Relaxed structures: I41/amd Sn(100) on P6/mmm NdGa2(10-11)

4 cells of Sn(100) on 3 of NdGa2(10-11), with [012] along [1-10-1]; the film is strained by −0.4% and −3.3% in the plane and +1.7% along its normal. The learned potential PET-MAD placed the film on the substrate, for up to three pairs of terminations. DFT then relaxed up to 6 Å on each side of the interface, with the rest of the substrate held and the rest of the film rigid, and the same atoms of each slab alone.

The interface (Ga30Nd15Sn32), relaxed in r2SCAN+rVV10:
77
Lattice="-6.348 -5.6444 0 6.348 -5.6444 0 0 0 38.4" pbc="T T F"
Ga 2.11 -7.45 7.503
Ga -2.123 -7.45 7.503
Ga -0.006 -1.806 7.503
Nd -0.005 -9.616 7.724
Nd -2.121 -3.972 7.724
Nd 2.111 -3.972 7.724
Ga -4.238 -6.411 8.232
Ga -0.006 -6.411 8.232
Ga 4.226 -6.411 8.232
Ga -4.237 -4.625 10.022
Ga -0.006 -4.625 10.022
Ga 4.226 -4.625 10.022
Nd -2.11 -7.082 10.705
Nd 2.122 -7.082 10.705
Nd 0.006 -1.438 10.705
Ga -0.005 -9.526 11.061
Ga -2.122 -3.882 11.061
Ga 2.11 -3.882 11.061
Ga 0 -7.978 13.006
Ga -2.116 -2.334 13.006
Ga 2.116 -2.334 13.006
Nd -4.232 -4.76 13.471
Nd 0 -4.76 13.471
Nd 4.232 -4.76 13.471
Ga -2.116 -7.185 13.935
Ga 2.116 -7.185 13.935
Ga 0 -1.541 13.935
Ga 0.001 -11.244 15.793
Ga -2.115 -5.602 15.776
Ga 2.118 -5.597 15.789
Nd -2.119 -2.4 16.228
Nd 2.115 -2.384 16.248
Nd 0.004 -8.02 16.265
Ga -4.229 -4.789 16.696
Ga 0.001 -4.792 16.697
Ga 4.234 -4.82 16.737
Ga -2.108 -8.804 18.535
Ga 2.112 -8.846 18.569
Ga -0.003 -3.22 18.578
Nd -2.12 -5.582 18.972
Nd 0.038 -11.216 19.069
Nd 2.089 -5.572 19.054
Ga -2.116 -2.099 19.224
Ga 2.116 -2.163 19.338
Ga -0.004 -7.796 19.421
Sn -0.419 -3.918 21.446
Sn -3.693 -3.9 21.489
Sn -0.575 -9.509 21.829
Sn 4.54 -6.77 21.79
Sn 2.759 -3.869 21.819
Sn -4.932 -6.748 21.875
Sn 1.3 -6.851 21.953
Sn -1.806 -6.71 22.039
Sn -0.197 -9.682 24.807
Sn 4.209 -6.855 24.822
Sn -3.394 -4.038 24.792
Sn -0.24 -4.039 24.829
Sn 2.914 -4.039 24.82
Sn -2.169 -6.835 24.916
Sn 1.052 -6.843 24.889
Sn 1.001 -1.201 24.865
Sn -0.514 -9.682 27.869
Sn -4.951 -6.862 27.872
Sn -1.777 -6.862 27.872
Sn 1.397 -6.862 27.872
Sn 4.571 -6.862 27.872
Sn -3.688 -4.037 27.869
Sn -0.514 -4.037 27.869
Sn 2.66 -4.037 27.869
Sn -0.207 -9.68 30.841
Sn -2.083 -6.856 30.843
Sn 1.091 -6.856 30.843
Sn 4.265 -6.856 30.843
Sn -3.381 -4.035 30.841
Sn -0.207 -4.035 30.841
Sn 2.968 -4.035 30.841
Sn 1.091 -1.212 30.843

The strained slab of I41/amd Sn(100) alone (Sn32), relaxed in r2SCAN+rVV10:
32
Lattice="-6.348 -5.6444 0 6.348 -5.6444 0 0 0 22.4" pbc="T T F"
Sn -0.441 -9.643 6.684
Sn -4.971 -6.82 6.686
Sn -1.797 -6.819 6.685
Sn 1.377 -6.82 6.686
Sn 4.551 -6.821 6.686
Sn -3.614 -3.998 6.684
Sn -0.44 -3.998 6.684
Sn 2.734 -3.999 6.684
Sn -0.203 -9.646 9.673
Sn -2.041 -6.824 9.675
Sn 1.133 -6.824 9.675
Sn 4.307 -6.824 9.675
Sn -3.377 -4.001 9.673
Sn -0.203 -4.002 9.673
Sn 2.971 -4.001 9.673
Sn 1.133 -1.18 9.675
Sn -0.487 -9.647 12.687
Sn -4.925 -6.827 12.69
Sn -1.751 -6.827 12.69
Sn 1.423 -6.828 12.69
Sn 4.598 -6.827 12.69
Sn -3.662 -4.003 12.687
Sn -0.487 -4.003 12.687
Sn 2.687 -4.003 12.687
Sn -0.18 -9.645 15.66
Sn -2.056 -6.821 15.662
Sn 1.118 -6.821 15.662
Sn 4.292 -6.821 15.662
Sn -3.354 -4 15.66
Sn -0.18 -4 15.66
Sn 2.994 -4 15.66
Sn 1.118 -1.177 15.662
